Relaxed point defects in Sr2GeO4 (Pna21)

Each is one defect in a periodic cell, named by the atoms that it adds and removes. Nearby atoms may have rearranged, and its site needn't be the most stable one. Unless it was free, the lattice is the bulk crystal's, which may come from another functional.

One interstitial Ga atom (GaGe16O64Sr32, charge +3), loosely relaxed in r2SCAN:
113
Lattice="0 5.8769 -9.9359 0 -5.8769 -9.9359 -14.3062 0 0" pbc="T T T"
O -11.415 0.746 -18.519
O -6.714 0.184 -17.708
O -0.142 -0.246 -17.254
Sr -8.998 1.058 -17.171
Sr -12.619 1.113 -16.369
O -3.624 0.031 -16.269
Sr -5.44 1.748 -16.222
O -9.968 -0.316 -15.526
Ge -10.936 -1.724 -14.995
Ge -3.774 -1.235 -15.036
Sr -0.63 -1.291 -14.932
O -0.514 1.335 -14.929
Sr -7.755 -1.691 -14.757
O -7.789 1.623 -14.849
O -5.359 -1.912 -14.663
O -12.514 -0.976 -14.744
O -12.2 2.227 -14.094
O -5.183 0.934 -13.779
O -2.833 -0.782 -13.572
O -10.071 -2.137 -13.473
Ge -13.874 1.743 -13.49
Sr -2.894 1.75 -13.542
Sr -9.997 1.03 -13.398
Ge -6.842 1.308 -13.365
O -10.005 3.607 -13.442
O -0.456 -2.737 -12.727
O -0.295 3.171 -12.726
O -7.616 -0.102 -12.576
O -7.102 -3.117 -12.349
Sr -12.497 -1.626 -12.252
O -13.966 0.414 -12.345
O -7.062 2.738 -12.333
Sr -5.282 -1.335 -12.193
Sr -5.202 4.545 -12.177
Sr -12.489 4.413 -12.035
O -3.497 2.898 -11.352
O -3.539 -2.942 -11.32
Sr -1.732 -1.149 -11.313
Sr -1.74 4.728 -11.275
Sr -8.91 -1.834 -11.242
O -10.736 -0.067 -11.187
Sr -8.897 4.067 -11.141
O -11.467 -3.199 -10.647
O -4.296 0.236 -10.624
O -11.353 2.72 -10.615
Ge -10.538 -4.612 -10.054
Sr -6.565 -4.453 -10.093
Ge -3.404 -4.175 -10.053
Ge -3.354 1.673 -10.081
O -13.789 -1.159 -9.964
Ge -10.52 1.253 -10.018
Sr -13.706 1.408 -10.007
Sr -6.449 1.664 -10.011
Sr -13.745 -4.564 -9.94
O -6.504 4.168 -9.863
O -13.671 4.629 -9.892
O -6.581 -1.872 -9.84
O -1.761 0.982 -9.765
O -1.816 -4.871 -9.71
O -8.948 -3.946 -9.654
O -8.864 1.772 -9.71
O -1.992 -2.039 -8.876
O -1.951 3.84 -8.882
Sr -11.727 -1.659 -8.805
O -9.1 4.796 -8.721
O -4.334 -3.724 -8.578
Sr -4.161 -1.169 -8.551
O -9.184 -1.014 -8.614
O -4.246 2.131 -8.594
O -11.425 0.839 -8.527
Sr -11.439 4.075 -8.469
Sr -4.183 4.687 -8.51
Ge -0.37 -1.575 -8.449
Ge -7.363 -1.27 -8.421
Ge -0.319 4.276 -8.423
Ge -7.394 4.512 -8.362
O -13.799 -3.025 -7.845
O -6.648 0.209 -7.844
O -13.836 2.835 -7.718
O -0.107 -0.282 -7.29
Sr -1.856 -4.24 -7.241
Sr -8.921 1.484 -7.177
Sr -1.837 1.626 -7.241
O -7.178 3.235 -7.176
O -7.672 -2.408 -7.021
Ga -9.427 -1.729 -6.921
O -10.761 -2.912 -6.429
O -3.592 -0.007 -6.363
Sr -12.649 1.194 -6.308
Sr -5.347 1.783 -6.28
O -10.75 2.876 -6.272
O -2.805 -2.674 -5.661
O -2.895 3.199 -5.698
O -9.902 -0.574 -5.627
Ge -3.745 -1.254 -5.116
Sr -0.637 -1.257 -4.944
O -0.641 1.279 -4.94
O -7.854 1.554 -4.885
Ge -11.156 -2.032 -4.826
O -5.34 -1.941 -4.807
O -12.473 -0.902 -4.668
Sr -7.686 -1.677 -4.483
O -5.206 0.938 -3.864
O -12.366 2.036 -3.89
O -2.878 -0.797 -3.609
Sr -10.15 1.153 -3.599
Sr -2.922 1.765 -3.57
Ge -14.028 1.654 -3.459
Ge -6.854 1.336 -3.421
O -7.51 -0.07 -2.515
O -14.236 0.335 -2.31
O -10.619 0.032 -1.386
O -4.283 0.241 -0.683

One interstitial Ga atom (GaGe16O64Sr32, charge +1), loosely relaxed in r2SCAN:
113
Lattice="0 5.8769 -9.9359 0 -5.8769 -9.9359 -14.3062 0 0" pbc="T T T"
O -6.632 0.072 -17.702
O -0.078 -0.258 -17.227
Sr -8.855 1.213 -17.195
O -3.572 -0.033 -16.267
Sr -12.58 1.168 -16.311
Sr -5.366 1.727 -16.237
O -9.968 -0.213 -15.553
Ge -10.915 -1.645 -15.027
Ge -3.762 -1.284 -15.03
Sr -0.621 -1.273 -14.894
O -0.547 1.338 -14.908
O -7.708 1.733 -14.947
Sr -7.784 -1.733 -14.78
O -5.367 -1.934 -14.689
O -12.506 -0.943 -14.724
O -12.256 2.209 -13.973
O -5.18 0.916 -13.717
O -2.851 -0.807 -13.557
O -10.067 -2.151 -13.529
Sr -10.011 1.219 -13.476
Sr -2.889 1.731 -13.494
Ge -6.86 1.315 -13.432
Ge -13.908 1.71 -13.448
O -7.701 -0.113 -12.782
O -0.469 -2.745 -12.723
O -0.378 3.109 -12.662
O -7.076 -3.107 -12.329
O -14.065 0.349 -12.34
O -7.158 2.687 -12.337
Sr -12.482 -1.612 -12.239
Sr -5.302 -1.302 -12.209
Sr -12.521 4.373 -12.058
Sr -5.243 4.49 -12.081
O -3.576 -2.992 -11.316
Sr -8.923 -1.758 -11.268
Sr -1.754 -1.157 -11.277
O -10.722 0.037 -11.318
O -3.519 2.866 -11.301
Sr -1.741 4.705 -11.239
Sr -8.912 4.106 -11.128
O -11.282 2.79 -10.654
O -11.41 -3.134 -10.619
O -4.164 0.151 -10.613
Ge -10.504 -4.575 -10.052
Ge -3.316 -4.237 -10.076
O -6.724 -1.306 -10.1
Ge -10.512 1.283 -10.073
Sr -13.675 1.388 -10.006
Sr -6.483 1.467 -10.007
Ge -3.333 1.631 -10.044
Sr -13.651 -4.568 -9.938
Sr -6.472 -4.228 -9.937
O -13.763 -1.189 -9.943
O -13.664 4.6 -9.869
O -1.696 -4.842 -9.762
O -6.497 4.016 -9.833
O -8.878 -3.99 -9.742
O -1.701 1.046 -9.738
O -8.867 1.775 -9.691
O -2.019 -1.97 -8.844
O -1.969 3.9 -8.824
Sr -11.661 -1.651 -8.664
O -9.081 4.831 -8.739
O -11.377 -5.06 -8.562
O -4.172 -3.838 -8.57
O -9.209 -1.138 -8.633
O -11.472 0.875 -8.622
O -4.24 2.052 -8.557
Sr -4.284 -1.282 -8.489
Sr -11.41 4.138 -8.492
Sr -4.237 4.638 -8.491
Ge -0.366 -1.586 -8.444
Ge -7.385 -1.323 -8.449
Ge -0.312 4.269 -8.394
Ge -7.4 4.45 -8.361
O -13.85 -3.061 -7.831
O -6.726 -2.826 -7.835
O -6.715 0.167 -7.748
O -13.868 2.805 -7.704
O -0.081 -0.305 -7.272
Sr -1.827 -4.277 -7.249
Sr -8.977 1.421 -7.18
Sr -1.839 1.587 -7.219
O -7.25 3.185 -7.143
Ga -9.29 -1.614 -6.694
O -10.926 -2.777 -6.425
O -3.619 -0.057 -6.319
Sr -12.624 1.192 -6.292
Sr -5.41 1.712 -6.28
O -10.767 2.971 -6.328
O -10.465 -0.27 -5.829
O -2.851 -2.73 -5.66
O -2.881 3.141 -5.656
Ge -3.763 -1.303 -5.071
Sr -0.706 -1.306 -4.956
Ge -11.242 -1.768 -4.938
O -0.682 1.24 -4.909
O -7.904 1.469 -4.818
O -5.314 -2.026 -4.682
O -12.71 -0.923 -4.543
Sr -7.609 -1.626 -4.446
O -5.242 0.892 -3.856
O -12.398 2.037 -3.872
O -10.067 -2.002 -3.616
O -2.873 -0.842 -3.582
Sr -10.186 1.155 -3.581
Sr -2.946 1.716 -3.561
Ge -6.875 1.315 -3.355
Ge -14.055 1.63 -3.441
O -7.502 -0.084 -2.434
O -14.251 0.334 -2.264
O -10.7 0.049 -1.354
O -4.186 0.165 -0.677

One interstitial Ga atom (GaGe16O64Sr32, charge -1), loosely relaxed in r2SCAN:
113
Lattice="0 5.8769 -9.9359 0 -5.8769 -9.9359 -14.3062 0 0" pbc="T T T"
O -6.767 0.113 -17.597
Sr -8.999 1.362 -17.131
Sr -1.819 1.591 -17.135
O -0.097 -0.223 -17.04
O -3.592 -0.042 -16.221
Sr -12.546 1.222 -16.214
Sr -5.495 1.648 -16.235
O -10.112 -0.176 -15.603
Ge -10.927 -1.656 -15.028
Ge -3.757 -1.311 -14.977
Sr -7.721 -1.662 -14.88
O -7.849 1.635 -14.822
O -5.33 -2.073 -14.732
Sr -0.681 -1.172 -14.738
O -12.565 -1.097 -14.713
O -0.792 1.578 -14.738
O -5.416 3.287 -14.207
O -5.313 0.632 -13.795
O -12.379 1.956 -13.791
Sr -3.243 1.931 -13.646
O -10.026 -2.081 -13.539
O -2.918 -0.742 -13.498
Sr -10.061 1.184 -13.457
O -9.996 3.731 -13.513
Ge -6.883 1.29 -13.35
Ge -14.037 1.625 -13.292
O -0.491 -2.838 -12.754
O -7.691 -0.171 -12.667
O -14.24 0.145 -12.372
O -7.175 -3.194 -12.318
O -0.245 3.035 -12.333
Sr -12.466 -1.643 -12.209
Sr -5.34 -1.384 -12.201
O -7.133 2.582 -12.172
Sr -12.378 4.337 -12.09
Sr -5.313 4.472 -12.089
O -3.533 -3.029 -11.352
O -3.531 2.834 -11.364
Sr -1.781 -1.175 -11.259
O -10.773 0.056 -11.264
Sr -8.93 -1.76 -11.235
Sr -8.883 4.104 -11.229
Sr -1.722 4.626 -11.122
O -11.299 -3.094 -10.606
O -4.287 0.167 -10.553
O -11.309 2.791 -10.606
Sr -6.547 -4.383 -10.053
Ge -3.304 -4.285 -10.127
O -13.819 -1.551 -10.062
Ge -3.371 1.631 -10.064
Ge -10.481 -4.579 -10.032
Sr -13.637 -4.362 -10.027
Ge -10.461 1.311 -10.048
O -6.614 -1.835 -9.91
Sr -13.619 1.232 -9.95
Sr -6.463 1.66 -9.911
O -6.522 4.324 -9.898
O -1.712 1.114 -9.802
O -13.613 4.864 -9.827
O -1.667 -4.737 -9.67
O -8.851 -4.011 -9.694
O -8.834 1.887 -9.74
O -2.007 -1.901 -8.789
O -9.165 -1.002 -8.796
O -9.125 4.861 -8.794
O -4.367 -4.006 -8.72
O -4.284 2.299 -8.673
O -1.881 4.016 -8.722
O -11.383 -5.014 -8.553
Sr -4.454 -1.407 -8.606
Sr -11.471 -1.645 -8.489
O -11.302 0.922 -8.533
Sr -11.387 4.156 -8.473
Sr -4.225 4.741 -8.487
Ge -0.246 -1.619 -8.401
Ge -7.498 -1.376 -8.42
Ge -0.202 4.414 -8.353
Ge -7.457 4.52 -8.385
O -6.691 0.128 -7.876
O -13.772 -3.114 -7.801
O -13.859 -0.096 -7.818
O -13.687 2.919 -7.805
Sr -1.659 1.806 -7.3
O -7.159 3.15 -7.326
O -7.226 -2.627 -7.204
Sr -8.931 1.314 -7.225
O -3.322 0.141 -7.033
Ga -2.178 -1.277 -6.759
Sr -5.285 1.605 -6.374
O -10.768 -2.874 -6.336
Sr -12.506 1.214 -6.288
O -10.676 2.953 -6.302
O -3.55 -2.586 -6.249
O -9.947 -0.214 -5.608
O -2.745 3.166 -5.546
Ge -10.868 -1.648 -5.065
Ge -4.459 -1.247 -5.141
O -0.504 1.194 -5.033
O -7.69 1.629 -4.973
Sr -7.71 -1.711 -4.854
O -12.449 -0.969 -4.692
Sr -0.493 -1.355 -4.492
O -2.999 -1.109 -3.891
O -12.304 1.951 -3.734
O -5.139 0.968 -3.627
Sr -2.844 1.534 -3.579
Sr -9.995 1.237 -3.545
Ge -14.004 1.602 -3.499
Ge -6.835 1.32 -3.447
O -7.588 -0.139 -2.72
O -0.055 0.222 -2.431
O -10.648 0.075 -1.368
O -3.939 0.042 -0.808

One interstitial Ga atom (GaGe16O64Sr32, atomic moments summing to 0.7 μB), loosely relaxed in r2SCAN:
113
Lattice="0 5.8769 -9.9359 0 -5.8769 -9.9359 -14.3062 0 0" pbc="T T T"
O -6.757 0.113 -17.601
O -0.1 -0.24 -17.052
Sr -9.001 1.356 -17.138
Sr -1.818 1.542 -17.147
O -3.606 -0.033 -16.238
Sr -12.549 1.217 -16.228
Sr -5.5 1.671 -16.228
O -10.09 -0.195 -15.61
Ge -10.93 -1.663 -15.032
Ge -3.763 -1.29 -14.988
Sr -7.752 -1.649 -14.893
O -7.857 1.647 -14.818
O -5.344 -2.031 -14.722
Sr -0.669 -1.177 -14.748
O -12.552 -1.061 -14.708
O -0.806 1.569 -14.741
O -5.296 0.737 -13.796
O -12.403 1.995 -13.807
Sr -3.19 1.912 -13.619
O -10.02 -2.097 -13.548
O -2.923 -0.729 -13.508
Sr -10.099 1.181 -13.473
O -10.004 3.723 -13.514
Ge -6.908 1.281 -13.347
Ge -14.048 1.624 -13.296
O -0.527 -2.841 -12.778
O -7.672 -0.197 -12.679
O -14.245 0.142 -12.378
O -7.049 -3.231 -12.3
O -0.276 3.023 -12.325
Sr -12.46 -1.648 -12.216
Sr -5.333 -1.352 -12.205
O -7.103 2.584 -12.176
Sr -12.374 4.319 -12.086
Sr -5.331 4.46 -12.09
O -3.55 -3.014 -11.364
Sr -1.779 -1.181 -11.273
O -10.757 0.042 -11.275
O -3.544 2.846 -11.334
Sr -8.914 -1.784 -11.246
Sr -8.882 4.096 -11.235
Sr -1.735 4.654 -11.133
O -11.292 -3.102 -10.62
O -11.318 2.772 -10.606
O -4.286 0.169 -10.543
Ge -3.318 -4.264 -10.131
O -13.829 -1.574 -10.103
Ge -10.46 1.296 -10.054
Ge -3.365 1.628 -10.055
Ge -10.474 -4.587 -10.039
Sr -13.621 -4.398 -10.039
Sr -6.535 -4.368 -10.031
O -6.595 -1.811 -9.901
Sr -13.625 1.256 -9.95
Sr -6.469 1.651 -9.898
O -6.506 4.291 -9.885
O -1.721 1.084 -9.764
O -13.624 4.828 -9.825
O -1.674 -4.711 -9.697
O -8.848 -4.005 -9.703
O -8.835 1.884 -9.747
O -9.151 -0.987 -8.811
O -9.124 4.871 -8.809
O -4.341 -3.955 -8.7
O -2.014 -1.82 -8.733
O -1.904 4.011 -8.733
O -11.383 -5.016 -8.562
Sr -4.461 -1.382 -8.592
O -4.24 2.225 -8.605
Sr -11.441 -1.659 -8.502
O -11.305 0.905 -8.541
Sr -11.388 4.155 -8.477
Sr -4.235 4.725 -8.496
Ge -0.215 -1.627 -8.448
Ge -7.494 -1.37 -8.414
Ge -0.223 4.387 -8.354
Ge -7.46 4.525 -8.391
O -13.79 -3.127 -7.821
O -13.871 -0.109 -7.834
O -6.67 0.112 -7.827
O -13.742 2.885 -7.786
Sr -1.707 1.765 -7.278
O -7.178 3.156 -7.325
O -7.225 -2.632 -7.212
Sr -8.95 1.316 -7.228
Ga -2.095 -1.346 -6.735
O -3.419 0.024 -6.644
Sr -5.357 1.704 -6.357
O -10.775 -2.881 -6.339
Sr -12.524 1.211 -6.302
O -10.699 2.947 -6.31
O -3.495 -2.603 -6.19
O -9.92 -0.238 -5.618
O -2.775 3.173 -5.564
Ge -10.867 -1.652 -5.069
Ge -4.269 -1.208 -5.131
O -0.531 1.178 -5.03
O -7.714 1.653 -4.959
Sr -7.751 -1.692 -4.874
O -12.426 -0.93 -4.688
Sr -0.441 -1.355 -4.471
O -5.439 -2.396 -4.366
O -5.148 0.849 -3.855
O -2.955 -1.087 -3.833
O -12.325 1.986 -3.762
Sr -10.027 1.223 -3.561
Sr -2.853 1.582 -3.59
Ge -6.814 1.295 -3.469
Ge -14.014 1.605 -3.506
O -7.564 -0.149 -2.722
O -0.028 0.226 -2.425
O -10.649 0.065 -1.373
O -3.989 0.078 -0.812

One interstitial Ga atom (GaGe16O64Sr32, charge +2, atomic moments summing to 0.7 μB), loosely relaxed in r2SCAN:
113
Lattice="0 5.8769 -9.9359 0 -5.8769 -9.9359 -14.3062 0 0" pbc="T T T"
O -11.436 0.697 -18.55
O -6.755 0.144 -17.662
O -0.131 -0.359 -17.248
Sr -9.013 1.293 -17.202
Sr -1.85 1.593 -17.092
O -3.65 -0.016 -16.252
Sr -12.519 0.761 -16.285
Sr -5.465 1.739 -16.235
O -10.188 -0.181 -15.611
Ge -10.938 -1.713 -15.039
Ge -3.85 -1.285 -15.034
Sr -7.783 -1.582 -14.937
Sr -0.729 -1.436 -14.908
O -0.741 1.065 -14.865
O -7.843 1.609 -14.87
O -12.613 -1.24 -14.756
O -5.439 -1.946 -14.665
O -12.379 1.901 -13.987
O -5.228 0.895 -13.819
O -10.021 3.637 -13.629
O -10.038 -2.05 -13.535
O -2.924 -0.945 -13.533
Ge -14.045 1.563 -13.487
Sr -2.956 1.643 -13.49
Sr -10.089 1.126 -13.424
Ge -6.88 1.312 -13.389
O -0.42 3.039 -12.715
O -0.407 -2.827 -12.583
O -7.621 -0.132 -12.639
O -14.191 0.258 -12.302
O -7.071 2.69 -12.311
O -7.065 -3.229 -12.215
Sr -12.488 -1.624 -12.226
Sr -5.332 -1.353 -12.17
Sr -12.481 4.258 -12.216
Sr -5.323 4.554 -12.169
O -3.557 -2.965 -11.253
Sr -8.829 -1.767 -11.25
Sr -1.76 -1.156 -11.268
O -3.548 2.882 -11.319
Sr -8.868 4.102 -11.277
O -10.724 -0.071 -11.217
Sr -1.824 4.687 -11.197
O -11.323 2.684 -10.794
O -11.49 -3.249 -10.672
O -4.188 0.181 -10.656
Ge -10.551 -4.666 -10.088
Ge -10.477 1.27 -10.082
Sr -13.675 1.449 -10.125
Ge -3.337 1.645 -10.069
Sr -13.668 -4.682 -10.005
Ge -3.369 -4.216 -10.012
Sr -6.487 1.61 -9.964
Sr -6.521 -4.267 -9.924
O -6.518 -1.712 -9.856
O -13.676 -1.095 -9.912
O -6.516 4.179 -9.907
O -13.699 4.5 -9.935
O -1.744 -4.829 -9.697
O -8.966 -3.966 -9.744
O -1.719 1.021 -9.717
O -8.879 1.923 -9.749
O -1.947 -1.93 -8.765
Sr -11.359 -1.591 -8.818
O -9.093 -0.899 -8.824
O -2.003 3.843 -8.833
O -9.119 4.904 -8.839
O -11.419 0.961 -8.589
O -4.255 2.044 -8.581
Sr -11.344 4.021 -8.615
O -4.255 -3.745 -8.522
Ge -0.27 -1.629 -8.502
Sr -4.264 -1.186 -8.519
Sr -4.27 4.62 -8.477
Ge -7.448 -1.335 -8.378
Ge -0.327 4.185 -8.436
Ge -7.452 4.529 -8.432
O -13.732 -3.156 -7.942
O -13.908 2.694 -7.771
O -6.665 0.117 -7.696
O -7.201 3.208 -7.298
O -7.34 -2.68 -7.245
Sr -8.929 1.353 -7.227
Sr -1.893 1.602 -7.229
O -14.071 -0.684 -7.055
O -11.264 -2.671 -6.494
O -10.701 2.949 -6.358
O -3.579 -0.039 -6.303
Sr -12.562 1.276 -6.302
Sr -5.414 1.752 -6.28
Ga -13.209 -2.311 -6.185
O -2.995 3.139 -5.724
O -9.953 -0.182 -5.597
O -2.814 -2.682 -5.533
Ge -10.857 -1.592 -5.094
Ge -3.821 -1.278 -5.062
Sr -7.733 -1.646 -4.907
O -0.642 1.411 -4.948
O -7.8 1.755 -4.912
O -5.4 -1.977 -4.768
O -12.543 -1.027 -4.796
Sr -0.883 -1.082 -4.591
O -5.221 0.926 -3.87
O -12.318 1.873 -3.828
O -3.025 -0.761 -3.518
Sr -10 1.282 -3.496
Sr -3.008 1.813 -3.513
Ge -6.87 1.344 -3.447
Ge -14.008 1.625 -3.435
O -7.641 -0.129 -2.774
O -0.02 0.186 -2.444
O -10.711 -0.032 -1.411
O -4.25 0.199 -0.622
